Relaxed point defects in MgLi2Nb4O8 (P2/m)

Each is one defect in a periodic cell, named by the atoms that it adds and removes. Nearby atoms may have rearranged, and its site needn't be the most stable one. Unless it was free, the lattice is the bulk crystal's, which may come from another functional.

O in place of one Nb atom (Li12Mg6Nb23O49, charge -3, atomic moments summing to 1.7 μB), loosely relaxed in r2SCAN:
90
Lattice="-10.0376 0 0.0295 -5.0188 8.7523 0.0148 0.085 0 -10.5211" pbc="T T T"
Mg -9.932 2.902 -10.472
Mg -4.91 5.844 -10.486
Mg -4.966 8.75 -10.49
Mg -11.493 8.75 -9.663
O -5.781 1.809 -9.333
O -10.8 6.939 -9.32
O -10.755 1.436 -9.223
O -10.744 4.282 -9.218
O -5.722 4.465 -9.233
O -5.737 7.31 -9.236
O -13.426 8.749 -9.195
O -8.384 2.885 -9.128
O -3.355 2.939 -9.144
O -8.374 5.807 -9.128
O -3.362 5.862 -9.145
O -8.372 8.75 -9.083
Nb -1.642 2.877 -7.902
Nb -6.631 2.974 -7.865
Nb -6.657 5.873 -7.888
Nb -6.715 8.75 -7.88
Nb -9.115 1.406 -7.791
Nb -4.245 1.501 -7.85
Nb -9.143 4.34 -7.806
Nb -4.121 4.411 -7.821
Nb -11.647 5.773 -7.85
Nb -9.265 7.246 -7.836
Nb -14.137 7.341 -7.776
O -10.555 8.75 -7.813
O -0.818 1.431 -6.538
O -8.314 2.909 -6.466
O -3.281 2.921 -6.52
O -10.838 4.264 -6.502
O -5.817 4.484 -6.517
O -8.299 5.825 -6.506
O -5.838 7.315 -6.526
O -8.338 8.749 -6.478
O -5.784 1.847 -6.386
O -13.33 5.839 -6.449
O -10.801 6.899 -6.369
O -13.416 8.749 -6.413
Li -10.46 8.748 -5.812
Li -2.555 1.398 -5.283
Li -7.437 1.463 -5.348
Li -9.986 2.873 -5.261
Li -7.444 4.358 -5.266
Li -4.966 5.878 -5.276
Li -12.455 7.283 -5.333
Li -7.573 7.35 -5.269
Li -4.91 2.976 -5.226
Li -12.464 4.386 -5.25
Li -9.928 5.773 -5.209
Li -14.995 8.751 -5.247
O -9.121 1.462 -3.953
O -11.647 2.919 -3.987
O -6.64 2.921 -3.967
O -9.107 4.359 -3.967
O -4.087 4.387 -3.983
O -11.659 5.828 -3.951
O -6.628 5.831 -4
O -11.658 8.75 -3.961
O -6.652 8.75 -3.987
O -4.079 1.471 -3.937
O -14.139 7.286 -3.94
O -9.098 7.274 -3.921
Nb -5.775 1.449 -2.652
Nb -10.814 1.456 -2.661
Nb -10.803 4.373 -2.658
Nb -5.785 4.373 -2.673
Nb -5.794 7.29 -2.676
Nb -8.273 2.907 -2.593
Nb -3.252 2.921 -2.626
Nb -13.293 5.839 -2.579
Nb -8.271 5.823 -2.61
Nb -10.794 7.294 -2.637
Nb -13.31 8.748 -2.587
Nb -8.297 8.747 -2.566
O -6.544 2.926 -1.351
O -4.129 1.522 -1.332
O -11.564 2.916 -1.329
O -4.17 4.391 -1.253
O -11.564 5.822 -1.336
O -6.544 5.832 -1.344
O -9.147 7.226 -1.315
O -11.628 8.75 -1.288
O -6.549 8.75 -1.339
O -9.209 1.456 -1.236
O -9.19 4.356 -1.237
O -4.19 7.294 -1.249
Mg -4.898 2.89 -0.035
Mg -9.918 5.857 -0.02

O in place of one Nb atom (Li12Mg6Nb23O49, charge -5), loosely relaxed in r2SCAN:
90
Lattice="-10.0376 0 0.0295 -5.0188 8.7523 0.0148 0.085 0 -10.5211" pbc="T T T"
Mg -9.94 2.894 -10.454
Mg -4.919 5.853 -10.468
Mg -4.97 8.748 -10.464
Mg -6.491 0 -9.588
O -5.762 1.785 -9.348
O -10.741 4.293 -9.257
O -5.721 4.455 -9.274
O -10.783 6.966 -9.337
O -5.744 7.305 -9.255
O -10.761 1.439 -9.247
O -8.397 2.921 -9.154
O -3.345 2.937 -9.151
O -3.376 5.823 -9.172
O -13.42 8.748 -9.246
O -3.342 0 -9.093
O -8.368 5.811 -9.134
Nb -1.679 0 -7.883
Nb -1.628 2.887 -7.896
Nb -6.68 2.951 -7.864
Nb -6.649 5.859 -7.881
O -5.515 -0.001 -7.801
Nb -9.077 1.423 -7.801
Nb -4.24 1.511 -7.842
Nb -9.155 4.352 -7.806
Nb -4.138 4.397 -7.822
Nb -11.699 5.803 -7.849
Nb -9.262 7.241 -7.827
Nb -14.091 7.322 -7.788
O -3.308 0 -6.472
O -0.821 1.433 -6.5
O -3.274 2.923 -6.502
O -10.835 4.266 -6.459
O -5.816 4.484 -6.472
O -8.295 5.823 -6.487
O -3.315 5.809 -6.454
O -5.841 7.314 -6.495
O -5.759 1.836 -6.351
O -8.335 2.937 -6.442
O -13.388 8.749 -6.383
O -10.778 6.914 -6.331
Li -10.433 8.749 -5.821
Li -7.425 1.433 -5.438
Li -12.443 7.313 -5.42
Li -2.544 1.406 -5.312
Li -9.992 2.853 -5.303
Li -4.924 3.021 -5.263
Li -12.462 4.395 -5.286
Li -7.444 4.352 -5.3
Li -4.971 5.893 -5.319
Li -7.567 7.342 -5.297
Li -14.982 8.747 -5.303
Li -9.943 5.726 -5.244
O -11.652 2.917 -3.975
O -6.642 2.925 -3.957
O -9.109 4.36 -3.957
O -4.088 4.386 -3.974
O -6.633 5.833 -3.989
O -6.658 8.749 -3.973
O -9.124 1.462 -3.943
O -4.075 1.467 -3.922
O -11.661 5.823 -3.942
O -14.142 7.285 -3.93
O -9.095 7.277 -3.907
O -11.654 8.751 -3.946
Nb -10.816 1.454 -2.658
Nb -10.807 4.372 -2.656
Nb -5.786 4.372 -2.671
Nb -5.796 7.29 -2.673
Nb -5.778 1.455 -2.647
Nb -8.276 2.908 -2.594
Nb -3.257 2.924 -2.621
Nb -13.296 5.836 -2.579
Nb -8.276 5.819 -2.605
Nb -10.799 7.291 -2.631
Nb -13.308 8.748 -2.586
Nb -8.299 8.748 -2.555
O -6.61 -0.001 -1.31
O -4.132 1.529 -1.326
O -11.567 2.914 -1.329
O -6.55 2.93 -1.35
O -4.173 4.392 -1.258
O -11.57 5.818 -1.334
O -6.546 5.832 -1.344
O -9.151 7.218 -1.31
O -4.193 7.29 -1.256
O -6.547 8.749 -1.333
O -9.212 1.458 -1.243
O -9.193 4.354 -1.243
Mg -4.909 2.912 -0.007
Mg -9.931 5.836 0.008

O in place of one Nb atom (Li12Mg6Nb23O49, charge -2, atomic moments summing to 0.8 μB), loosely relaxed in r2SCAN:
90
Lattice="-10.0376 0 0.0295 -5.0188 8.7523 0.0148 0.085 0 -10.5211" pbc="T T T"
Mg -9.927 2.903 -10.486
Mg -4.904 5.845 -10.499
Mg -4.966 8.749 -10.505
Mg -11.481 8.751 -9.691
O -5.782 1.822 -9.319
O -10.806 6.923 -9.304
O -10.758 1.435 -9.217
O -10.746 4.271 -9.203
O -5.722 4.473 -9.22
O -5.748 7.309 -9.232
O -13.427 8.745 -9.153
O -8.374 2.867 -9.122
O -3.36 2.945 -9.143
O -8.379 5.804 -9.128
O -3.35 5.895 -9.126
O -8.379 8.748 -9.099
Nb -4.232 1.492 -7.854
Nb -1.654 2.863 -7.906
Nb -6.618 2.99 -7.866
Nb -11.617 5.744 -7.85
Nb -6.67 5.87 -7.892
Nb -6.734 8.751 -7.887
Nb -9.137 1.398 -7.788
Nb -9.131 4.327 -7.808
Nb -4.118 4.423 -7.821
Nb -9.253 7.255 -7.841
Nb -14.175 7.36 -7.771
O -10.558 8.749 -7.818
O -0.819 1.432 -6.552
O -8.303 2.896 -6.473
O -3.285 2.923 -6.527
O -10.838 4.254 -6.519
O -5.817 4.488 -6.532
O -8.304 5.824 -6.514
O -13.318 5.863 -6.465
O -5.847 7.313 -6.537
O -8.34 8.747 -6.48
O -5.788 1.857 -6.409
O -10.812 6.887 -6.393
O -13.42 8.746 -6.446
Li -10.453 8.748 -5.796
Li -2.558 1.398 -5.267
Li -7.437 1.473 -5.32
Li -4.963 5.876 -5.257
Li -12.457 7.275 -5.304
Li -7.576 7.349 -5.251
Li -9.984 2.876 -5.24
Li -4.911 2.969 -5.213
Li -12.466 4.385 -5.233
Li -7.446 4.362 -5.248
Li -9.93 5.781 -5.195
Li -14.999 8.75 -5.225
O -6.638 -0.001 -3.986
O -9.118 1.459 -3.959
O -11.646 2.92 -3.989
O -6.638 2.921 -3.97
O -9.108 4.358 -3.97
O -4.086 4.389 -3.987
O -11.657 5.828 -3.955
O -6.626 5.83 -4.002
O -6.65 8.75 -3.99
O -4.081 1.473 -3.94
O -14.135 7.288 -3.945
O -9.101 7.272 -3.925
Nb -10.81 1.456 -2.663
Nb -5.775 1.451 -2.654
Nb -10.802 4.373 -2.658
Nb -5.779 4.373 -2.673
Nb -5.79 7.29 -2.677
Nb -8.273 2.906 -2.593
Nb -3.252 2.926 -2.627
Nb -13.293 5.837 -2.579
Nb -8.269 5.82 -2.611
Nb -10.794 7.296 -2.638
Nb -13.306 8.75 -2.589
Nb -8.3 8.748 -2.569
O -6.543 2.927 -1.351
O -4.127 1.521 -1.335
O -11.564 2.915 -1.33
O -11.563 5.823 -1.336
O -6.543 5.833 -1.345
O -9.146 7.227 -1.319
O -6.551 8.75 -1.342
O -11.625 8.751 -1.282
O -9.207 1.451 -1.232
O -9.19 4.356 -1.235
O -4.168 4.393 -1.248
O -4.187 7.297 -1.246
Mg -4.895 2.883 -0.049
Mg -9.915 5.866 -0.035

O in place of one Nb atom (Li12Mg6Nb23O49, charge -4, atomic moments summing to 0.8 μB), loosely relaxed in r2SCAN:
90
Lattice="-10.0376 0 0.0295 -5.0188 8.7523 0.0148 0.085 0 -10.5211" pbc="T T T"
Mg -9.939 2.9 -10.465
Mg -4.916 5.848 -10.478
Mg -4.963 8.749 -10.478
Mg -11.495 8.751 -9.615
O -5.767 1.796 -9.337
O -10.79 6.952 -9.325
O -10.757 1.439 -9.235
O -10.749 4.289 -9.237
O -5.725 4.459 -9.249
O -3.371 5.84 -9.159
O -5.741 7.307 -9.249
O -13.416 8.746 -9.202
O -8.394 2.912 -9.147
O -3.353 2.937 -9.147
O -8.372 5.81 -9.129
O -8.366 8.749 -9.081
Nb -1.639 2.88 -7.898
Nb -6.669 2.957 -7.864
Nb -6.654 5.866 -7.884
Nb -6.705 8.751 -7.874
Nb -9.091 1.417 -7.799
Nb -4.237 1.502 -7.843
Nb -9.153 4.348 -7.806
Nb -4.133 4.4 -7.821
Nb -11.676 5.786 -7.848
Nb -9.26 7.246 -7.829
Nb -14.115 7.333 -7.784
O -10.547 8.75 -7.795
O -0.817 1.435 -6.518
O -3.278 2.922 -6.508
O -10.84 4.266 -6.479
O -5.819 4.482 -6.495
O -8.297 5.824 -6.496
O -3.305 5.822 -6.465
O -5.839 7.314 -6.505
O -8.329 8.749 -6.465
O -5.767 1.842 -6.367
O -8.328 2.93 -6.448
O -13.392 8.747 -6.418
O -10.787 6.905 -6.348
Li -10.442 8.748 -5.813
Li -7.43 1.441 -5.408
Li -12.447 7.305 -5.388
Li -2.544 1.404 -5.299
Li -9.993 2.86 -5.287
Li -12.465 4.391 -5.27
Li -7.445 4.356 -5.285
Li -4.971 5.887 -5.304
Li -7.567 7.344 -5.283
Li -14.985 8.748 -5.285
Li -4.925 3.011 -5.248
Li -9.943 5.736 -5.231
O -11.65 2.918 -3.979
O -6.639 2.924 -3.958
O -9.108 4.361 -3.961
O -4.089 4.385 -3.977
O -6.63 5.831 -3.993
O -6.655 8.75 -3.976
O -11.657 8.751 -3.957
O -9.121 1.46 -3.949
O -4.076 1.469 -3.928
O -11.659 5.825 -3.943
O -14.139 7.287 -3.935
O -9.095 7.275 -3.912
Nb -5.773 1.447 -2.65
Nb -10.813 1.457 -2.66
Nb -10.803 4.37 -2.656
Nb -5.784 4.376 -2.671
Nb -5.792 7.287 -2.674
Nb -8.278 2.908 -2.593
Nb -3.254 2.922 -2.623
Nb -13.297 5.838 -2.579
Nb -8.271 5.82 -2.607
Nb -10.794 7.297 -2.635
Nb -13.309 8.748 -2.587
Nb -8.303 8.748 -2.559
O -6.545 2.927 -1.353
O -4.13 1.527 -1.327
O -11.566 2.915 -1.329
O -4.172 4.392 -1.254
O -11.566 5.82 -1.338
O -6.546 5.833 -1.343
O -9.148 7.22 -1.312
O -4.19 7.294 -1.251
O -6.547 8.749 -1.338
O -11.63 8.751 -1.288
O -9.21 1.456 -1.238
O -9.192 4.356 -1.239
Mg -4.906 2.901 -0.021
Mg -9.927 5.847 -0.006

One interstitial Li atom (Li25Mg12Nb48O96, charge +1), relaxed in r2SCAN:
181
Lattice="10.0376 -8.7523 -0.0295 -10.0376 -8.7523 0.0295 0.085 -8.7523 -10.5211" pbc="T T T"
Mg 0.086 -23.348 -10.518
Mg -5.005 -17.483 -10.505
Mg 0.086 -14.578 -10.518
O -0.719 -21.875 -9.254
O -0.756 -18.965 -9.3
O 4.29 -18.963 -9.266
O -0.72 -16.05 -9.254
O 4.29 -16.046 -9.268
O 9.31 -16.046 -9.283
O -0.727 -13.128 -9.254
O 4.285 -13.131 -9.273
O -0.728 -10.21 -9.253
O 1.641 -23.338 -9.161
O -3.359 -20.383 -9.204
O 1.65 -20.42 -9.158
O -5.758 -18.963 -9.241
O -3.362 -17.538 -9.197
O 1.648 -17.506 -9.159
O 6.658 -17.503 -9.178
O -5.752 -16.042 -9.243
O -3.377 -14.588 -9.156
O 1.641 -14.588 -9.161
O 6.661 -14.584 -9.186
O -5.747 -13.127 -9.238
O 1.64 -11.669 -9.161
O -8.398 -17.504 -9.132
O -3.38 -11.67 -9.148
Nb -1.642 -20.428 -7.894
Nb 3.373 -20.421 -7.912
Nb -6.672 -17.504 -7.885
Nb -1.643 -17.498 -7.896
Nb 3.373 -17.504 -7.913
Nb 5.898 -16.042 -7.854
Nb -6.666 -14.587 -7.887
Nb -1.647 -14.586 -7.906
Nb 3.371 -14.586 -7.917
Nb 8.39 -14.587 -7.935
Nb 5.901 -13.124 -7.869
Nb -1.65 -11.669 -7.903
Nb 3.366 -11.669 -7.914
Nb -1.65 -8.752 -7.902
Nb 0.881 -21.883 -7.832
Nb -4.145 -18.962 -7.825
Nb 0.878 -18.963 -7.839
Nb -4.137 -16.049 -7.837
Nb 0.881 -16.043 -7.833
Nb -4.139 -13.131 -7.823
Nb 0.877 -13.128 -7.835
Nb -4.14 -10.21 -7.821
Nb 0.876 -10.21 -7.834
Nb 0.877 -7.293 -7.835
O 4.201 -18.963 -6.553
O 4.203 -16.042 -6.556
O 4.21 -13.125 -6.564
O 4.202 -10.211 -6.558
O -0.817 -21.883 -6.539
O 1.724 -20.418 -6.519
O -0.817 -18.963 -6.54
O -3.291 -17.505 -6.513
O 1.724 -17.508 -6.52
O -5.829 -16.048 -6.533
O -0.817 -16.044 -6.539
O -8.309 -14.588 -6.489
O -3.292 -14.596 -6.513
O 1.728 -14.586 -6.519
O 6.745 -14.577 -6.543
O -5.835 -13.131 -6.526
O -0.82 -13.13 -6.542
O -3.292 -11.672 -6.505
O 1.726 -11.67 -6.517
O 6.746 -11.668 -6.543
O -0.82 -10.211 -6.54
O 1.726 -8.751 -6.517
O -3.292 -8.748 -6.505
O -0.82 -7.292 -6.542
Li 0.043 -20.422 -5.257
Li -2.467 -18.963 -5.252
Li 2.552 -18.963 -5.268
Li 0.043 -17.503 -5.257
Li 5.061 -17.503 -5.279
Li -2.467 -16.043 -5.251
Li 2.552 -16.046 -5.268
Li 0.041 -14.583 -5.257
Li 5.062 -14.583 -5.278
Li -2.466 -13.13 -5.255
Li 2.552 -13.128 -5.268
Li 7.57 -13.13 -5.281
Li 0.04 -11.671 -5.26
Li 5.064 -11.67 -5.276
Li -2.467 -10.21 -5.255
Li 2.552 -10.211 -5.268
Li 0.04 -8.751 -5.26
Li -2.467 -7.291 -5.255
Li 2.552 -7.294 -5.268
Li 0.041 -5.838 -5.257
Li -4.974 -17.503 -5.246
Li -4.975 -14.591 -5.249
Li -7.486 -13.128 -5.238
Li -4.977 -11.67 -5.249
O 0.902 -18.963 -3.982
O -1.642 -17.5 -4.001
O 3.38 -17.508 -4.016
O -4.114 -16.044 -3.964
O 0.901 -16.042 -3.979
O -6.663 -14.588 -3.988
O -1.641 -14.577 -3.992
O 3.375 -14.586 -4.017
O -4.117 -13.131 -3.968
O 0.894 -13.125 -3.972
O 5.924 -13.129 -3.994
O -6.658 -11.665 -3.987
O -1.642 -11.668 -3.993
O 3.378 -11.67 -4.018
O 8.396 -11.672 -4.031
O -4.117 -10.211 -3.967
O 0.902 -10.211 -3.978
O 5.924 -10.211 -3.996
O -1.643 -8.753 -3.994
O 3.378 -8.751 -4.018
O -4.117 -7.291 -3.967
O 0.895 -7.296 -3.973
O -1.642 -5.843 -3.993
O 0.901 -4.379 -3.98
Nb -0.794 -18.963 -2.685
Nb -0.795 -16.042 -2.682
Nb 4.223 -16.043 -2.703
Nb -5.815 -13.131 -2.674
Nb -0.798 -13.124 -2.666
Nb 4.226 -13.128 -2.701
Nb -5.811 -10.211 -2.666
Nb -0.789 -10.21 -2.682
Nb 4.228 -10.211 -2.702
Nb -0.797 -7.297 -2.669
Nb 4.226 -7.294 -2.701
Nb -0.795 -4.379 -2.683
Nb 1.731 -17.504 -2.623
Nb -3.287 -14.587 -2.601
Nb 1.732 -14.586 -2.619
Nb -8.307 -11.669 -2.594
Nb -3.292 -11.676 -2.612
Nb 1.738 -11.669 -2.621
Nb 6.754 -11.669 -2.633
Nb 1.738 -8.752 -2.621
Nb 6.754 -8.752 -2.633
Nb -3.291 -8.746 -2.61
Nb -3.287 -5.834 -2.601
Nb 1.732 -5.836 -2.619
O 3.462 -14.588 -1.374
O 3.464 -11.669 -1.374
O 3.464 -8.752 -1.374
O 8.484 -8.751 -1.387
O -1.557 -5.837 -1.35
O 3.462 -5.833 -1.375
O -1.554 -2.918 -1.358
O 0.814 -16.046 -1.267
O -1.557 -14.585 -1.349
O -4.215 -13.123 -1.252
O 0.818 -13.131 -1.262
O 5.831 -13.128 -1.282
O -6.584 -11.668 -1.348
O -1.575 -11.63 -1.302
O 0.824 -10.211 -1.265
O 5.832 -10.211 -1.282
O -6.582 -8.754 -1.347
O -1.572 -8.788 -1.308
O -4.214 -7.298 -1.252
O 0.818 -7.291 -1.263
O 5.831 -7.293 -1.282
O 0.813 -4.375 -1.268
O -9.224 -10.211 -1.24
O -4.177 -10.213 -1.206
Mg -5.101 -11.691 0.016
Mg 0.083 -11.691 0
Mg 5.019 -11.667 -0.014
Li -2.507 -10.277 -0.002
Mg 5.019 -8.754 -0.014
Mg 0.072 -8.731 -0.001
Mg -5.02 -5.826 0.012
Mg 5.018 -5.843 -0.018
Mg -0.001 -2.915 0
Mg -0.001 -0.002 0

Mg in place of one Li atom (Li23Mg13Nb48O96, charge +1), relaxed in r2SCAN:
180
Lattice="10.0376 -8.7523 -0.0295 -10.0376 -8.7523 0.0295 0.085 -8.7523 -10.5211" pbc="T T T"
Mg 0.083 -20.422 -10.52
Mg 0.079 -17.504 -10.516
Mg 5.106 -17.506 -10.531
Mg 0.079 -14.587 -10.516
Mg 5.106 -14.585 -10.531
Mg 0.083 -11.669 -10.52
O -0.729 -21.881 -9.253
O -0.732 -18.964 -9.254
O 4.288 -18.964 -9.27
O -0.734 -16.046 -9.253
O 4.288 -16.045 -9.27
O 9.3 -16.046 -9.292
O -0.732 -13.127 -9.254
O 4.288 -13.127 -9.27
O -0.729 -10.21 -9.253
O 1.634 -23.335 -9.17
O 1.635 -20.424 -9.162
O -5.747 -18.964 -9.245
O 1.635 -17.505 -9.164
O 6.655 -17.506 -9.178
O -5.747 -16.045 -9.245
O 1.635 -14.586 -9.164
O 6.655 -14.586 -9.178
O -5.747 -13.127 -9.245
O 1.635 -11.666 -9.162
O -3.381 -20.421 -9.149
O -8.404 -17.508 -9.14
O -3.384 -17.501 -9.147
O -3.384 -14.59 -9.147
O -3.381 -11.67 -9.149
Nb -1.652 -20.421 -7.903
Nb 3.368 -20.42 -7.92
Nb -6.669 -17.511 -7.906
Nb -1.653 -17.504 -7.902
Nb 3.367 -17.504 -7.919
Nb 5.893 -16.046 -7.852
Nb -6.669 -14.58 -7.906
Nb -1.652 -14.587 -7.902
Nb 3.367 -14.587 -7.919
Nb 8.382 -14.587 -7.936
Nb 5.893 -13.128 -7.852
Nb -1.652 -11.669 -7.903
Nb 3.368 -11.671 -7.92
Nb -1.656 -8.752 -7.906
Nb 0.864 -7.293 -7.856
Nb 0.873 -21.879 -7.834
Nb -4.143 -18.965 -7.824
Nb 0.875 -18.963 -7.837
Nb -4.144 -16.045 -7.818
Nb 0.874 -16.046 -7.837
Nb -4.143 -13.126 -7.824
Nb 0.875 -13.128 -7.837
Nb -4.144 -10.211 -7.822
Nb 0.873 -10.212 -7.834
O 4.197 -18.965 -6.558
O 4.197 -16.046 -6.558
O 4.197 -13.126 -6.558
O 4.195 -10.206 -6.56
O -0.821 -21.881 -6.541
O 1.724 -20.423 -6.519
O -0.821 -18.963 -6.542
O -3.296 -17.504 -6.504
O 1.723 -17.505 -6.522
O -5.864 -16.045 -6.503
O -0.822 -16.046 -6.542
O -8.304 -14.611 -6.469
O -3.296 -14.587 -6.504
O 1.723 -14.586 -6.522
O 6.744 -14.587 -6.536
O -5.842 -13.133 -6.53
O -0.821 -13.128 -6.543
O -3.295 -11.671 -6.506
O 1.724 -11.668 -6.52
O 6.743 -11.668 -6.536
O -0.821 -10.21 -6.541
O -3.294 -8.753 -6.506
O 1.734 -8.729 -6.498
O -0.819 -7.294 -6.546
Li 0.039 -20.414 -5.259
Li -2.459 -18.967 -5.253
Li 2.552 -18.953 -5.268
Li 0.044 -17.503 -5.26
Li 5.059 -17.503 -5.276
Li -2.458 -16.045 -5.251
Li 2.552 -16.045 -5.268
Li 0.044 -14.588 -5.26
Li 5.059 -14.588 -5.276
Li -2.459 -13.124 -5.253
Li 2.552 -13.137 -5.268
Li 7.562 -13.124 -5.283
Li 0.039 -11.676 -5.259
Li 5.064 -11.677 -5.277
Li 2.553 -10.282 -5.269
Li -2.476 -10.215 -5.253
Li -0.031 -8.79 -5.269
Li -2.476 -7.293 -5.255
Mg 2.552 -7.292 -5.268
Li -0.026 -5.792 -5.266
Li -4.904 -17.543 -5.239
Li -4.907 -14.547 -5.241
Li -7.483 -13.052 -5.24
Li -4.973 -11.662 -5.247
O 0.906 -18.965 -3.979
O -1.641 -17.505 -4.001
O 3.38 -17.505 -4.014
O -4.116 -16.046 -3.96
O 0.906 -16.045 -3.979
O -6.668 -14.61 -4.009
O -1.64 -14.586 -4
O 3.38 -14.586 -4.014
O -4.114 -13.129 -3.966
O 0.906 -13.126 -3.978
O 5.924 -13.128 -3.994
O -6.658 -11.671 -3.987
O -1.64 -11.668 -4
O 3.379 -11.668 -4.017
O 8.398 -11.671 -4.03
O -4.113 -10.211 -3.964
O 0.908 -10.206 -3.976
O 5.924 -10.21 -3.995
O -1.638 -8.752 -4.003
O 3.37 -8.728 -4.038
O -4.113 -7.293 -3.964
O 0.93 -7.293 -4.003
O -1.638 -5.834 -4.003
O 0.908 -4.381 -3.977
Nb -0.79 -18.964 -2.684
Nb -0.79 -16.046 -2.684
Nb 4.229 -16.046 -2.699
Nb -5.808 -13.127 -2.672
Nb -0.79 -13.128 -2.684
Nb 4.228 -13.128 -2.699
Nb -5.809 -10.211 -2.669
Nb -0.791 -10.212 -2.683
Nb 4.23 -10.212 -2.702
Nb -0.79 -7.293 -2.688
Nb 4.239 -7.293 -2.68
Nb -0.791 -4.374 -2.683
Nb 1.737 -17.504 -2.617
Nb -3.279 -14.587 -2.6
Nb 1.736 -14.587 -2.617
Nb -8.302 -11.668 -2.586
Nb -3.282 -11.669 -2.603
Nb 1.735 -11.671 -2.616
Nb 6.755 -11.67 -2.633
Nb -3.282 -8.752 -2.604
Nb 1.734 -8.759 -2.601
Nb 6.759 -8.752 -2.63
Nb -3.282 -5.834 -2.604
Nb 1.734 -5.828 -2.601
O -1.552 -14.586 -1.358
O 3.468 -14.586 -1.372
O -1.554 -11.669 -1.357
O 3.468 -11.666 -1.374
O 3.469 -8.756 -1.366
O 8.486 -8.753 -1.387
O -1.551 -8.749 -1.36
O -1.551 -5.838 -1.36
O 3.469 -5.83 -1.367
O -1.554 -2.917 -1.357
O 0.815 -16.046 -1.266
O -4.205 -13.128 -1.254
O 0.815 -13.127 -1.266
O 5.835 -13.128 -1.282
O -6.569 -11.673 -1.344
O -4.203 -10.212 -1.253
O 0.813 -10.212 -1.262
O 5.832 -10.211 -1.283
O -6.57 -8.753 -1.342
O -4.201 -7.293 -1.253
O 0.812 -7.293 -1.262
O 5.841 -7.293 -1.273
O 0.813 -4.375 -1.262
O -9.223 -10.212 -1.237
Mg -0.003 -14.585 -0.005
Mg -5.017 -11.67 0.013
Mg 5.021 -11.669 -0.016
Mg -5.013 -8.751 0.009
Mg 10.035 -8.754 -0.035
Mg -5.013 -5.835 0.01
